Relaxed point defects in Ca2GaSbO6 (P21/c)

Each is one defect in a periodic cell, named by the atoms that it adds and removes. Nearby atoms may have rearranged, and its site needn't be the most stable one. Unless it was free, the lattice is the bulk crystal's, which may come from another functional.

O in place of one Sb atom (Ca16Ga8O49Sb7, charge -5), loosely relaxed in r2SCAN:
80
Lattice="-10.8058 0 -0.0005 -5.3793 5.5106 7.6871 5.3793 5.5106 -7.6871" pbc="T T T"
O -5.207 5.545 -5.959
O 0.604 5.647 -5.762
Ca 3.223 5.229 -5.528
Ca -3.142 5.435 -5.342
O -6.54 3.338 -4.252
O -1.506 6.662 -4.256
O -0.946 3.816 -4.147
O -7.114 6.929 -4.108
Sb 0.032 5.502 -3.866
Ga -2.632 2.77 -3.812
O -6.474 4.655 -3.668
O -4.089 7.156 -3.713
O -3.588 4.278 -3.453
O 1.028 7.146 -3.453
O 1.599 4.341 -3.441
Ca -5.297 3.458 -2.208
Ca -7.866 5.755 -2.16
Ca -5.484 8.027 -2.206
Ca -3.032 5.875 -2.043
O -2.152 2.519 -1.891
O -7.583 2.624 -1.928
Ca 0.056 3.11 -1.893
O -0.556 5.405 -1.936
O -7.729 8.159 -1.87
O -2.21 8.168 -1.93
Ca 0.078 8.494 -1.85
O -5.675 5.722 -1.676
O -9.667 1.618 -0.487
O -4.369 1.706 -0.385
O -9.172 4.418 -0.411
O -9.235 9.857 -0.431
O -3.743 9.952 -0.35
O -3.724 4.426 -0.342
O -4.267 7.237 -0.268
O -9.697 7.166 -0.247
Sb -8.09 2.756 -0.046
Sb -2.726 2.765 -0.004
Ga -0.003 5.517 -0.043
Sb -8.068 8.323 0.031
Sb -2.711 8.326 0
Ga -5.365 10.993 0.01
Ga -5.4 5.543 0.096
O -6.459 9.41 0.329
O -1.096 9.356 0.266
O -7.027 1.11 0.356
O -1.686 1.156 0.351
O -6.53 3.927 0.392
O -1.07 3.859 0.368
O -1.573 6.702 0.365
O -7.005 6.724 0.516
Ca -5.504 2.398 1.842
O -8.589 2.892 1.831
Ca -2.552 5.242 1.84
Ca -10.722 8.057 1.771
O -3.286 3.026 1.892
Ca -8.123 5.232 1.895
O -10.39 5.712 1.915
Ca -5.459 8.042 1.866
O -3.206 8.407 1.929
O -8.514 8.511 1.929
O -4.855 5.696 1.958
Ca -10.885 2.235 2.151
O -6.483 3.9 3.397
O -11.859 3.912 3.49
O -7 6.628 3.463
O -12.554 6.438 3.61
Ga -8.058 2.805 3.831
Ga -2.796 2.816 3.806
Sb -5.42 5.501 3.846
Ga -2.799 8.131 3.842
Sb -10.803 5.513 3.862
O -9.115 4.476 4.064
O -9.703 7.117 4.192
O -3.85 4.378 4.26
O -4.363 7.111 4.265
O -5.951 5.331 5.74
O -11.191 5.271 5.773
Ca -13.45 5.733 5.807
Ca -8.249 5.808 5.767
Ga -5.387 5.545 7.612

O in place of one Sb atom (Ca16Ga8O49Sb7, charge -7), loosely relaxed in r2SCAN:
80
Lattice="-10.8058 0 -0.0005 -5.3793 5.5106 7.6871 5.3793 5.5106 -7.6871" pbc="T T T"
Ga -0.053 5.497 -7.66
O -5.177 5.43 -6.106
O 0.551 5.649 -5.784
Ca 3.072 5.16 -5.596
Ca -3.127 5.172 -5.282
Ca -5.381 7.364 -4.989
O -6.683 3.708 -4.29
O -0.833 3.765 -4.258
O -1.632 6.648 -4.247
O -7.323 6.716 -4.078
Sb -0.04 5.491 -3.881
O -4.577 5.745 -3.828
O 0.9 7.203 -3.557
O 1.582 4.399 -3.442
O -3.088 4.073 -3.204
O -4.249 8.052 -3.162
Ca -5.231 3.862 -2.682
Ca -3.165 6.014 -2.229
Ca -8.073 5.809 -2.069
Ca 0.051 3.121 -1.952
O -0.532 5.41 -1.95
O -2.03 2.189 -1.875
O -7.545 2.677 -1.891
O -7.867 8.151 -1.888
O -2.069 8.173 -1.888
Ca 0.13 8.527 -1.886
Ca -5.64 8.203 -1.659
O -5.969 5.642 -1.592
O -9.652 1.628 -0.581
O -9.249 9.87 -0.5
O -4.353 1.594 -0.388
O -3.771 4.349 -0.435
O -9.189 4.411 -0.373
O -9.755 7.126 -0.29
O -4.241 7.062 -0.26
O -3.929 9.737 -0.328
Ga -0.029 0.114 -0.142
Sb -2.727 2.708 -0.077
Sb -8.118 2.741 -0.01
Ga -0.064 5.485 -0.044
Sb -2.704 8.216 -0.008
Ga -5.386 5.368 0.081
Sb -8.196 8.318 0.055
O -1.118 3.834 0.255
O -6.558 9.406 0.319
O -1.19 9.366 0.259
O -7.053 1.094 0.358
O -1.754 1.062 0.36
O -1.58 6.647 0.414
O -7.033 6.791 0.468
O -6.597 3.904 0.558
O -3.284 2.988 1.836
Ca -8.16 5.284 1.789
Ca -5.436 7.993 1.803
Ca -5.497 2.375 1.874
O -8.65 2.852 1.893
Ca -2.507 5.171 1.876
O -4.818 5.634 1.916
O -10.431 5.684 1.886
Ca -10.92 8.074 1.904
O -3.212 8.323 1.906
O -8.65 8.396 1.951
O -6.873 6.635 3.286
O -11.908 3.903 3.429
O -6.394 3.873 3.434
O -12.475 6.482 3.597
Ga -2.791 2.762 3.755
Sb -10.754 5.476 3.847
Sb -5.359 5.507 3.808
Ga -2.696 8.209 3.849
Ga -8.031 2.975 3.869
O -8.874 4.85 3.937
Ga -7.994 8.003 3.922
O -9.839 7.223 4.119
O -3.782 4.397 4.194
O -4.283 7.103 4.241
O -5.914 5.316 5.689
O -11.185 5.204 5.757
Ca -13.44 5.787 5.761
Ca -8.222 5.602 5.977

O in place of one Sb atom (Ca16Ga8O49Sb7, charge +2, atomic moments summing to 2.5 μB), loosely relaxed in r2SCAN:
80
Lattice="-10.8058 0 -0.0005 -5.3793 5.5106 7.6871 5.3793 5.5106 -7.6871" pbc="T T T"
O -4.899 5.741 -5.996
Ca 2.791 5.186 -5.754
O 0.48 5.664 -5.764
Ca -2.67 5.242 -5.703
O -6.505 3.58 -4.15
O -1.084 3.906 -4.202
O -1.63 6.664 -4.159
O -6.967 6.574 -4.132
Sb 0 5.517 -3.854
O -3.684 4.217 -3.452
O 1.61 4.388 -3.522
O -5.64 5.972 -3.499
O 1.129 7.121 -3.493
O -4.683 7 -3.433
O -5.939 5.495 -2.174
Ca -5.35 3.069 -2.06
Ca -2.788 5.773 -1.96
O -2.296 8.098 -1.959
O -7.672 2.611 -1.879
O -2.26 2.667 -1.944
Ca 0.043 3.049 -1.862
O -0.454 5.399 -1.934
Ca -8.242 5.762 -1.902
O -7.617 8.095 -1.938
Ca 0.045 8.471 -1.894
Ca -5.354 8.6 -1.828
O -4.337 1.668 -0.354
O -3.836 4.389 -0.36
O -4.295 7.097 -0.384
O -9.248 9.813 -0.428
O -9.698 1.592 -0.256
O -9.229 4.34 -0.324
O -9.663 7.087 -0.326
O -3.823 9.862 -0.337
Ga -5.4 0.032 0.014
Sb -8.089 2.759 0.03
Sb -2.725 2.758 -0.01
Ga -0.017 5.486 -0.008
Sb -2.723 8.247 0
Sb -8.09 8.272 -0.027
Ga -5.333 5.533 0.159
O -1.663 1.117 0.281
O -1.125 3.874 0.326
O -6.504 3.963 0.278
O -6.951 6.654 0.311
O -1.59 6.654 0.318
O -6.522 9.428 0.311
O -1.135 9.382 0.34
O -6.996 1.156 0.402
Ca -5.407 2.488 1.842
Ca -10.811 7.959 1.826
Ca -10.879 2.469 1.941
Ca -2.552 5.244 1.927
Ca -8.072 5.298 1.861
O -10.366 5.609 1.917
Ca -5.468 8.051 1.895
O -8.533 8.381 1.897
O -3.197 8.374 1.911
O -8.555 2.909 1.963
O -3.102 2.851 1.95
O -4.82 5.706 1.972
O -6.391 3.914 3.415
O -6.941 6.624 3.439
O -11.914 3.911 3.504
O -12.341 6.69 3.498
Ga -7.909 2.888 3.811
Sb -10.769 5.489 3.846
Ga -8.021 8.161 3.79
Ga -13.533 2.849 3.901
Sb -5.357 5.527 3.854
Ga -2.786 8.223 3.865
O -9.216 4.273 4.215
O -3.769 4.424 4.227
O -9.618 7.039 4.176
O -4.302 7.127 4.292
O -5.924 5.325 5.73
O -11.228 5.399 5.764
Ca -13.512 5.776 5.825
Ca -8.21 5.779 5.79
Ga -5.442 5.469 7.578

O in place of one Sb atom (Ca16Ga8O49Sb7, charge -2, atomic moments summing to 0.9 μB), loosely relaxed in r2SCAN:
80
Lattice="-10.8058 0 -0.0005 -5.3793 5.5106 7.6871 5.3793 5.5106 -7.6871" pbc="T T T"
Ca 2.761 5.287 -5.663
O -4.994 5.446 -5.737
O 0.451 5.636 -5.742
Ca -2.689 5.224 -5.636
O -6.351 4.028 -4.366
O -5.415 5.104 -4.387
O -1.001 3.821 -4.185
O -1.595 6.635 -4.205
O -7.202 6.766 -4.167
Sb -0.029 5.5 -3.802
O -4.217 7.298 -3.588
O -3.571 4.26 -3.491
O 1.622 4.375 -3.477
O 0.98 7.146 -3.471
Ca -7.866 5.771 -2.118
Ca -3.133 5.908 -2.09
O -7.583 2.643 -1.964
Ca -5.248 3.288 -2.043
Ca -5.447 8.272 -2.033
O -2.182 2.489 -1.886
Ca 0.031 3.056 -1.855
O -0.594 5.353 -1.91
O -7.74 8.174 -1.884
O -2.231 8.196 -1.884
Ca 0.04 8.49 -1.885
O -5.692 5.513 -1.774
O -9.691 1.555 -0.377
O -4.313 1.648 -0.362
O -9.19 4.385 -0.441
O -3.719 4.39 -0.348
O -9.751 7.143 -0.281
O -9.281 9.879 -0.337
O -3.787 9.916 -0.263
O -4.298 7.22 -0.238
Sb -8.116 2.76 -0.027
Sb -2.688 2.755 0.017
Ga -5.404 5.503 0.041
Ga -0.022 5.485 -0.031
Sb -8.142 8.263 0.021
Sb -2.696 8.292 0.027
Ga -5.41 11.007 0.007
O -7.035 1.12 0.326
O -1.595 1.121 0.417
O -1.056 3.828 0.393
O -6.531 3.887 0.381
O -7.01 6.694 0.412
O -1.584 6.694 0.404
O -6.58 9.442 0.379
O -1.112 9.412 0.368
Ca -5.459 8.013 1.839
Ca -5.511 2.428 1.89
O -8.598 2.893 1.856
O -3.261 2.963 1.898
Ca -8.101 5.23 1.893
Ca -2.584 5.234 1.891
O -10.378 5.652 1.916
O -4.883 5.675 1.939
Ca -10.839 7.944 1.859
O -8.579 8.397 1.927
O -3.136 8.431 1.995
Ca -10.884 2.284 2.233
O -6.501 3.881 3.434
O -6.986 6.622 3.44
O -11.941 3.957 3.515
O -12.404 6.695 3.507
Ga -8.1 2.802 3.833
Ga -2.792 2.759 3.815
Sb -5.423 5.481 3.83
Sb -10.799 5.524 3.854
Ga -8.027 8.199 3.852
Ga -2.844 8.161 3.884
O -9.135 4.505 4.098
O -3.835 4.378 4.23
O -9.739 7.154 4.184
O -4.347 7.079 4.297
O -5.963 5.319 5.727
O -11.216 5.282 5.774
Ca -13.499 5.702 5.824
Ca -8.25 5.758 5.796
Ga -5.461 5.504 7.575

O in place of one Sb atom (Ca16Ga8O49Sb7, charge -4, atomic moments summing to 0.9 μB), loosely relaxed in r2SCAN:
80
Lattice="-10.8058 0 -0.0005 -5.3793 5.5106 7.6871 5.3793 5.5106 -7.6871" pbc="T T T"
O -5.228 5.524 -5.956
O 0.599 5.648 -5.759
Ca 3.075 5.26 -5.651
Ca -3.153 5.421 -5.348
O -6.554 3.549 -4.222
O -1.518 6.651 -4.249
O -7.14 6.873 -4.167
O -0.943 3.814 -4.142
Sb 0.025 5.504 -3.859
Ga -2.631 2.77 -3.821
O -4.102 7.157 -3.715
O -6.409 4.788 -3.607
O -3.63 4.252 -3.456
O 1.625 4.369 -3.454
O 1.026 7.148 -3.445
Ca -5.465 8.058 -2.196
Ca -5.217 3.34 -2.079
Ca -7.929 5.781 -2.079
Ca -3.029 5.856 -2.069
O -2.173 2.528 -1.894
O -7.551 2.644 -1.936
Ca 0.04 3.096 -1.888
O -0.549 5.396 -1.933
O -7.715 8.143 -1.885
O -2.226 8.162 -1.932
Ca 0.064 8.495 -1.849
O -5.679 5.682 -1.71
O -9.656 1.616 -0.486
O -4.362 1.702 -0.388
O -9.168 4.411 -0.416
O -9.228 9.853 -0.448
O -3.735 4.42 -0.346
O -9.697 7.158 -0.252
O -4.284 7.223 -0.277
O -3.735 9.949 -0.308
Sb -8.087 2.754 -0.043
Sb -2.713 2.769 0.001
Ga -0.007 5.513 -0.038
Sb -8.073 8.32 0.025
Sb -2.707 8.302 -0.007
Ga -5.381 10.986 0.01
Ga -5.395 5.536 0.094
O -7.021 1.11 0.345
O -1.686 1.147 0.317
O -1.098 9.342 0.269
O -6.464 9.403 0.331
O -6.512 3.917 0.37
O -1.067 3.851 0.373
O -1.583 6.682 0.363
O -7.001 6.709 0.477
O -8.579 2.898 1.833
Ca -10.743 8.052 1.814
Ca -5.512 2.4 1.851
O -3.281 3.007 1.893
Ca -8.116 5.238 1.894
Ca -2.551 5.239 1.871
O -10.384 5.696 1.914
Ca -5.448 8.043 1.864
O -3.16 8.401 1.942
O -8.522 8.49 1.923
O -4.855 5.7 1.955
Ca -10.878 2.22 2.143
O -6.479 3.899 3.404
O -11.884 3.911 3.494
O -6.993 6.632 3.461
O -12.485 6.537 3.573
Ga -8.062 2.802 3.825
Ga -2.8 2.796 3.814
Sb -5.414 5.501 3.846
Sb -10.796 5.505 3.857
Ga -2.799 8.159 3.861
O -9.12 4.471 4.079
O -3.828 4.391 4.238
O -9.726 7.128 4.182
O -4.344 7.111 4.268
O -5.939 5.331 5.74
O -11.194 5.264 5.769
Ca -13.457 5.74 5.798
Ca -8.232 5.797 5.782
Ga -5.377 5.532 7.613

O in place of one Sb atom (Ca16Ga8O49Sb7, charge -6, atomic moments summing to 0.9 μB), loosely relaxed in r2SCAN:
80
Lattice="-10.8058 0 -0.0005 -5.3793 5.5106 7.6871 5.3793 5.5106 -7.6871" pbc="T T T"
O -5.204 5.413 -5.95
O 0.637 5.575 -5.759
Ca 3.157 5.175 -5.518
Ca -3.093 5.392 -5.335
O -0.929 3.731 -4.152
O -1.453 6.572 -4.216
O -6.637 3.788 -4.089
O -7.091 6.847 -4.095
Sb 0.046 5.409 -3.876
O -3.946 6.98 -3.706
O -3.598 4.23 -3.451
O 1.6 4.274 -3.438
O 1.068 7.033 -3.415
Ca -5.553 7.598 -2.306
Ca -5.343 3.326 -2.25
Ca -2.815 5.765 -2.057
Ca -8.077 5.731 -2.042
O -7.591 2.449 -1.893
Ca 0.11 2.974 -1.939
O -0.478 5.284 -1.921
O -7.719 8.124 -1.858
O -2.234 8.133 -1.941
O -2.129 2.523 -1.848
Ca 0.03 8.406 -1.833
O -5.898 5.435 -1.721
O -9.243 9.811 -0.465
O -9.722 1.572 -0.382
O -4.369 1.678 -0.362
O -9.168 4.306 -0.416
O -3.734 4.406 -0.363
O -4.288 7.104 -0.354
O -9.654 7.058 -0.32
O -3.755 9.885 -0.289
Ga -0.005 10.946 -0.077
Sb -8.084 2.649 -0.023
Sb -2.739 2.754 0.03
Ga -5.423 5.417 0.048
Ga -10.791 5.461 0.005
Sb -2.731 8.248 -0.033
Sb -8.097 8.276 0.041
Ga -5.39 10.93 0.019
O -1.596 6.612 0.236
O -1.105 9.27 0.282
O -7.027 1.025 0.434
O -1.705 1.117 0.389
O -6.539 3.822 0.433
O -6.495 9.376 0.369
O -1.098 3.834 0.461
O -6.987 6.681 0.463
Ca -2.622 5.358 1.827
Ca -5.45 7.959 1.847
Ca -5.522 2.328 1.882
O -8.602 2.827 1.852
O -3.332 2.995 1.896
Ca -8.059 5.191 1.874
O -4.912 5.614 1.941
O -10.317 5.673 1.895
O -3.174 8.243 1.899
O -8.555 8.457 1.925
Ca -10.883 2.102 1.978
Ca -10.828 8.147 2.069
O -6.494 3.827 3.369
O -12.234 6.692 3.413
O -6.916 6.672 3.405
O -10.773 3.506 3.665
O -12.611 4.352 3.684
Ga -2.832 2.745 3.794
Sb -10.712 5.435 3.846
Ga -13.443 8.163 3.843
Ga -8.14 2.868 3.856
Sb -5.463 5.442 3.859
Ga -8.019 8.228 3.886
O -8.802 4.683 4.062
O -4.208 6.956 4.236
O -9.666 7.129 4.169
O -4.088 4.19 4.376
Ca -13.409 5.54 5.646
O -11.121 5.356 5.771
O -6.021 5.352 5.761
Ca -8.287 5.833 5.887

Ca in place of one O atom (Ca17Ga8O47Sb8, charge +2), relaxed in r2SCAN:
80
Lattice="-10.8058 0 -0.0005 -5.3793 5.5106 7.6871 5.3793 5.5106 -7.6871" pbc="T T T"
Ca -2.231 5.296 -5.755
O 0.381 5.683 -5.771
Ca -4.827 4.208 -5.729
Ca 2.701 5.264 -5.67
O -6.492 3.793 -4.256
O -1.034 3.912 -4.188
O -1.582 6.686 -4.125
O -7.207 6.699 -3.998
Ga -8.093 2.763 -3.84
Ga -2.657 2.771 -3.809
Sb 0.025 5.554 -3.814
Sb -5.408 5.889 -3.781
O -3.729 4.392 -3.626
O 1.618 4.42 -3.521
O 1.044 7.183 -3.491
O -4.208 7.32 -3.217
Ca -5.345 3.106 -2.073
Ca 0.094 3.062 -1.984
O -2.184 2.544 -1.919
O -7.652 2.607 -1.932
O -0.455 5.383 -1.924
O -5.855 5.453 -1.942
Ca -8.159 5.815 -1.914
Ca -2.751 5.809 -1.941
O -2.127 8.213 -1.876
O -7.802 8.287 -1.864
Ca 0.108 8.541 -1.913
Ca -5.45 8.551 -1.765
O -4.269 1.626 -0.421
O -9.217 4.36 -0.367
O -3.822 4.362 -0.423
O -9.738 1.663 -0.305
O -4.287 7.172 -0.308
O -3.772 9.921 -0.319
O -9.755 7.169 -0.232
Ga -0.005 5.468 -0.067
O -9.247 10.032 -0.096
Ga -5.345 0.056 -0.027
Sb -8.076 2.775 -0.018
Sb -2.72 2.761 -0.032
Ga -5.386 5.523 -0.024
Sb -8.118 8.271 0.043
Sb -2.694 8.302 -0.018
O -6.958 1.179 0.295
O -6.525 3.938 0.311
O -1.162 3.913 0.275
O -1.646 6.611 0.297
O -7.007 6.669 0.29
O -6.515 9.417 0.355
O -1.051 9.46 0.425
O -1.535 1.173 0.481
Ca -10.821 2.75 1.829
Ca -5.471 2.552 1.896
O -8.53 2.828 1.91
O -3.184 2.906 1.885
Ca -2.689 5.205 1.887
Ca -8.056 5.268 1.911
O -10.421 5.398 1.91
O -4.925 5.654 1.877
Ca -11.212 7.484 1.923
Ca -5.405 8.007 1.896
O -8.537 8.34 1.949
O -3.104 8.368 1.91
O -6.506 3.944 3.429
O -6.966 6.687 3.442
O -12.444 6.503 3.544
O -11.893 3.819 3.577
Ga -2.755 2.806 3.837
Sb -5.399 5.538 3.775
Ga -8.042 2.817 3.885
Sb -10.8 5.426 3.887
O -9.151 4.415 4.139
O -9.738 7.095 4.1
O -3.837 4.404 4.189
O -4.283 7.126 4.185
O -5.944 5.349 5.664
Ca -8.23 5.784 5.691
O -11.226 5.35 5.795
Ca -13.51 5.752 5.761
Ga -5.502 5.686 7.387

Ca in place of one O atom (Ca17Ga8O47Sb8, charge +4), loosely relaxed in r2SCAN:
80
Lattice="-10.8058 0 -0.0005 -5.3793 5.5106 7.6871 5.3793 5.5106 -7.6871" pbc="T T T"
Ca -4.728 4.675 -5.969
O 0.356 5.628 -5.751
Ca -2.094 5.3 -5.718
Ca 2.677 5.306 -5.745
O -6.35 4.078 -4.354
O -6.854 6.724 -4.34
O -1.066 3.906 -4.132
O -1.496 6.7 -4.061
O -3.808 4.636 -3.752
Sb 0.075 5.519 -3.794
O 1.661 4.381 -3.503
Sb -5.499 5.648 -3.468
O 1.214 7.08 -3.494
O -4.348 7.198 -3.424
O -2.254 2.637 -1.951
Ca 0.078 8.465 -1.966
O -7.73 2.597 -1.916
Ca 0.065 3.047 -1.922
O -0.361 5.398 -1.892
Ca -2.66 5.775 -1.908
O -7.631 8.111 -1.922
O -2.211 8.152 -1.897
Ca -5.437 2.894 -1.831
Ca -8.314 5.763 -1.768
Ca -5.335 8.611 -1.832
O -6.062 5.269 -1.738
O -3.872 4.348 -0.437
O -4.253 1.601 -0.324
O -9.267 4.284 -0.264
O -9.702 7.135 -0.266
O -4.28 7.146 -0.341
O -9.238 9.923 -0.337
O -3.754 9.917 -0.319
O -9.767 1.536 -0.216
Ga -5.34 0.017 -0.019
Sb -8.115 2.713 0.033
Sb -2.722 2.793 -0.023
Ga -0.013 5.488 0.005
Sb -8.093 8.275 -0.011
Sb -2.687 8.293 0.002
Ga -5.405 5.511 0.071
O -6.949 1.152 0.27
O -1.173 3.947 0.298
O -1.588 6.674 0.348
O -6.491 9.41 0.317
O -1.562 1.184 0.383
O -6.563 3.876 0.394
O -7.021 6.68 0.407
O -1.022 9.508 0.399
Ca -5.422 2.525 1.912
Ca -10.884 2.749 1.934
O -3.135 2.898 1.908
Ca -8.061 5.198 1.911
Ca -2.629 5.247 1.937
O -10.396 5.504 1.935
O -4.872 5.667 1.892
Ca -11.025 7.69 1.928
Ca -5.414 8.009 1.9
O -3.088 8.428 1.936
O -8.632 8.561 1.908
O -8.582 2.693 1.954
O -6.538 3.917 3.366
O -6.998 6.68 3.392
O -12.386 6.676 3.528
O -11.971 3.964 3.564
Sb -5.43 5.504 3.749
Ga -8.067 8.264 3.813
Ga -13.499 2.793 3.851
Ga -8.051 2.782 3.864
Sb -10.798 5.503 3.871
Ga -2.755 8.23 3.858
O -9.716 7.174 4.12
O -9.223 4.363 4.163
O -3.878 4.353 4.206
O -4.328 7.082 4.232
O -6.09 5.257 5.57
Ca -13.507 5.723 5.729
Ca -8.301 5.831 5.676
O -11.185 5.448 5.781
Ga -5.618 5.685 7.212

Ca in place of one O atom (Ca17Ga8O47Sb8, charge -2), loosely relaxed in r2SCAN:
80
Lattice="-10.8058 0 -0.0005 -5.3793 5.5106 7.6871 5.3793 5.5106 -7.6871" pbc="T T T"
Ca -2.124 4.551 -5.77
Ca 2.585 5.109 -5.757
Ca -3.473 6.619 -5.808
O 0.399 5.587 -5.722
O -6.597 3.843 -4.357
O -1.665 6.494 -4.275
O -7.32 6.563 -4.279
O -0.951 3.697 -4.058
Sb -5.553 5.573 -4.143
Sb -0.019 5.472 -3.801
O -3.697 4.263 -3.705
O -4.2 7.337 -3.641
O 1.565 4.345 -3.459
O 1 7.101 -3.429
O -5.747 5.427 -2.166
Ca -2.93 5.815 -2.167
O -7.501 2.657 -2.121
Ca -5.267 3.137 -2.069
O -7.451 7.932 -2.149
Ca -8.076 5.748 -2.05
Ca -5.281 8.522 -1.976
O -2.27 2.517 -1.866
O -0.648 5.375 -1.943
O -2.256 8.144 -1.892
Ca -0.002 8.444 -1.884
Ca -0.006 3.032 -1.842
O -3.794 4.388 -0.484
O -4.45 1.649 -0.365
O -9.334 4.511 -0.426
O -4.267 7.065 -0.426
O -3.769 9.891 -0.38
O -9.779 7.14 -0.306
Sb -8.02 8.306 -0.266
Sb -8.032 2.977 -0.186
Ga -5.368 5.524 -0.14
Ga -0.097 5.618 -0.09
O -10.166 1.714 0.031
Sb -2.824 2.733 0.031
Sb -2.752 8.239 0.024
Ga -5.405 10.936 -0.029
Ga -0.248 0.062 0.07
O -6.996 6.571 0.091
O -6.35 3.963 0.184
O -1.265 3.934 0.311
O -6.153 9.147 0.291
O -7.058 0.748 0.418
O -1.905 1.021 0.382
O -1.633 6.676 0.376
O -1.222 9.384 0.399
O -9.672 10.223 0.96
Ca -10.694 3.17 1.835
Ca -8.102 5.565 1.82
Ca -10.578 8.174 1.833
Ca -5.632 2.42 1.872
O -3.364 2.992 1.913
Ca -2.669 5.27 1.87
O -10.408 5.558 1.927
O -3.339 8.3 1.911
O -4.955 5.579 1.99
Ca -5.544 7.77 1.956
O -8.201 7.947 1.988
O -8.355 3.273 2.08
O -11.971 3.934 3.441
O -12.47 6.607 3.427
O -6.317 3.752 3.697
O -6.967 6.447 3.7
Ga -2.733 2.726 3.777
Ga -2.695 8.218 3.773
Sb -5.315 5.421 3.939
Sb -10.893 5.567 3.869
Ga -8.06 8.152 3.922
Ga -8.083 3.02 3.95
O -9.753 7.128 4.167
O -9.285 4.493 4.305
O -4.275 7.06 4.344
O -3.732 4.331 4.382
O -11.384 5.33 5.754
Ca -8.113 5.755 5.808
O -5.758 5.269 5.887
Ca -13.599 5.86 5.959

Ca in place of one O atom (Ca17Ga8O47Sb8, charge +3, atomic moments summing to 0.7 μB), loosely relaxed in r2SCAN:
80
Lattice="-10.8058 0 -0.0005 -5.3793 5.5106 7.6871 5.3793 5.5106 -7.6871" pbc="T T T"
Ca -4.77 4.42 -5.906
O 0.353 5.655 -5.756
Ca -2.163 5.295 -5.73
Ca 2.665 5.296 -5.719
O -6.426 3.933 -4.279
O -1.057 3.91 -4.156
O -7.058 6.721 -4.156
O -1.544 6.698 -4.093
Ga -8.106 2.773 -3.836
Ga -2.686 2.765 -3.839
Sb 0.042 5.54 -3.797
O -3.769 4.489 -3.676
Sb -5.46 5.708 -3.623
O 1.638 4.409 -3.515
O 1.127 7.13 -3.48
O -4.27 7.232 -3.321
Ca 0.084 3.059 -1.965
O -7.679 2.61 -1.927
O -2.217 2.588 -1.931
Ca -5.38 2.999 -1.924
O -0.423 5.387 -1.903
Ca -8.227 5.803 -1.852
Ca -2.717 5.805 -1.927
O -7.699 8.197 -1.899
O -2.182 8.182 -1.886
Ca 0.082 8.508 -1.94
O -5.95 5.361 -1.833
Ca -5.379 8.578 -1.808
O -4.259 1.613 -0.361
O -3.836 4.358 -0.425
O -9.754 1.615 -0.283
O -9.229 4.337 -0.334
O -9.72 7.148 -0.269
O -4.281 7.163 -0.318
O -3.767 9.919 -0.308
O -9.239 9.98 -0.265
Ga -5.354 0.036 -0.02
Sb -8.101 2.752 0.006
Sb -2.713 2.78 -0.022
Ga -5.392 5.518 0.032
Ga -0.003 5.467 -0.026
Sb -8.1 8.271 0.003
Sb -2.688 8.297 -0.002
O -6.963 1.169 0.287
O -1.151 3.916 0.312
O -1.607 6.645 0.333
O -6.506 9.415 0.34
O -1.541 1.169 0.438
O -6.539 3.905 0.352
O -7.009 6.673 0.352
O -1.039 9.481 0.394
Ca -5.449 2.538 1.903
Ca -10.884 2.678 1.921
O -8.578 2.778 1.927
O -3.164 2.9 1.899
Ca -8.054 5.231 1.906
Ca -2.646 5.224 1.92
O -10.394 5.465 1.926
O -4.889 5.659 1.885
Ca -11.098 7.583 1.929
Ca -5.402 8.012 1.903
O -8.596 8.446 1.917
O -3.086 8.41 1.929
O -6.53 3.935 3.393
O -6.982 6.694 3.406
O -12.403 6.607 3.534
O -11.944 3.907 3.558
Sb -5.416 5.528 3.759
Ga -8.059 2.796 3.864
Ga -2.728 2.801 3.852
Sb -10.797 5.463 3.88
O -9.719 7.13 4.123
O -9.201 4.373 4.175
O -3.864 4.376 4.203
O -4.294 7.107 4.203
O -6.032 5.311 5.609
Ca -13.506 5.752 5.729
Ca -8.276 5.807 5.692
O -11.208 5.399 5.789
Ga -5.552 5.7 7.278

Ca in place of one Ga atom (Ca17Ga7O48Sb8, charge -1), loosely relaxed in r2SCAN:
80
Lattice="-10.8058 0 -0.0005 -5.3793 5.5106 7.6871 5.3793 5.5106 -7.6871" pbc="T T T"
Ca -5.425 5.509 -7.687
Ca -2.626 5.231 -5.78
O 0.456 5.643 -5.761
Ca 2.747 5.198 -5.743
O -4.839 5.708 -5.601
O -6.516 3.913 -4.202
O -1.118 3.906 -4.188
O -7.01 6.643 -4.193
O -1.608 6.635 -4.19
Ga -2.712 2.754 -3.843
Sb -5.398 5.528 -3.79
Sb -0.012 5.514 -3.846
Ga -8.115 8.264 -3.842
Ga -2.712 8.264 -3.844
O 1.572 4.371 -3.504
O 1.086 7.121 -3.488
O -3.827 4.344 -3.429
O -4.295 7.138 -3.394
Ca -8.179 5.768 -1.95
O -2.25 2.608 -1.91
O -7.593 2.669 -1.942
Ca -5.327 3.029 -1.939
Ca 0.04 3.031 -1.931
O -5.903 5.36 -1.9
O -0.459 5.373 -1.927
Ca -2.747 5.775 -1.923
O -7.583 8.045 -1.942
O -2.232 8.119 -1.92
Ca 0.059 8.53 -1.908
Ca -5.331 8.554 -1.898
O -9.619 1.771 -0.412
O -3.815 4.386 -0.371
O -4.32 7.119 -0.357
O -9.038 9.812 -0.438
O -4.354 1.651 -0.344
O -9.16 4.444 -0.324
O -9.696 7.134 -0.334
O -3.806 9.865 -0.347
Sb -8.071 2.806 -0.012
Sb -2.748 2.784 0.02
Ga -10.805 5.509 0.001
Ga -5.402 5.509 0.001
Sb -8.055 8.233 -0.018
Sb -2.733 8.212 0.011
Ga -5.401 11.02 0
O -6.996 1.154 0.348
O -1.108 3.883 0.335
O -1.646 6.571 0.322
O -6.449 9.367 0.344
O -1.765 1.205 0.438
O -6.484 3.9 0.357
O -6.988 6.631 0.372
O -1.181 9.244 0.409
Ca -10.864 2.486 1.913
Ca -5.471 2.465 1.898
O -8.573 2.9 1.919
O -3.22 2.972 1.944
Ca -8.057 5.244 1.925
O -10.344 5.646 1.928
O -4.9 5.659 1.901
Ca -10.841 7.99 1.933
Ca -5.477 7.989 1.941
O -8.552 8.41 1.912
O -3.21 8.351 1.941
Ca -2.625 5.249 1.953
O -6.51 3.882 3.392
O -6.976 6.674 3.432
O -11.89 3.897 3.49
O -12.375 6.649 3.505
Sb -10.792 5.505 3.846
Sb -5.405 5.49 3.79
Ga -13.494 8.264 3.843
O -9.196 4.384 4.189
O -3.793 4.376 4.193
O -9.686 7.113 4.189
O -4.289 7.107 4.202
O -5.964 5.308 5.602
Ca -13.552 5.821 5.743
O -11.261 5.376 5.762
Ca -8.178 5.787 5.78
